Relaxed crystal structures

Cu3ScO6 (Cmmm), relaxed in r2SCAN:
{"group": "Cmmm", "cell": {"a": 6.753, "b": 9.57, "c": 3.137}, "sites": [["Cu", "2a", 0, 0, 0], ["Cu", "4f", 0.25, 0.25, 0.5], ["Sc", "2b", 0.5, 0, 0], ["O", "4j", 0, 0.3525, 0.5], ["O", "8p", 0.1984, 0.1263, 0]]}

Cu3ScO6 (C2/m), relaxed in r2SCAN:
{"group": "C2/m", "cell": {"a": 5.976, "b": 8.086, "c": 5.728, "beta": 121.5}, "sites": [["Cu", "2a", 0, 0, 0], ["Cu", "4g", 0, 0.3302, 0], ["Sc", "2d", 0, 0.5, 0.5], ["O", "4i", 0.3317, 0, 0.7636], ["O", "8j", 0.2893, 0.3377, 0.7727]]}

Sc4ZrO (C2/c), relaxed in r2SCAN:
{"group": "C2/c", "cell": {"a": 14.348, "b": 5.662, "c": 6.083, "beta": 105.02}, "sites": [["Sc", "8f", 0.1001, 0.0929, 0.9423], ["Sc", "8f", 0.2025, 0.4362, 0.6631], ["Zr", "4e", 0, 0.4018, 0.25], ["O", "4c", 0.25, 0.25, 0]]}

Sc3SnO (Pm-3m), relaxed in r2SCAN:
{"group": "Pm-3m", "cell": {"a": 4.432}, "sites": [["Sc", "3c", 0, 0.5, 0.5], ["Sn", "1a", 0, 0, 0], ["O", "1b", 0.5, 0.5, 0.5]]}

Sc4ZrO (C2/m), relaxed in r2SCAN:
{"group": "C2/m", "cell": {"a": 10.78, "b": 3.269, "c": 7.993, "beta": 122.35}, "sites": [["Sc", "4i", 0.5861, 0, 0.8964], ["Sc", "4i", 0.2067, 0, 0.3064], ["Zr", "2c", 0, 0, 0.5], ["O", "2a", 0, 0, 0]]}
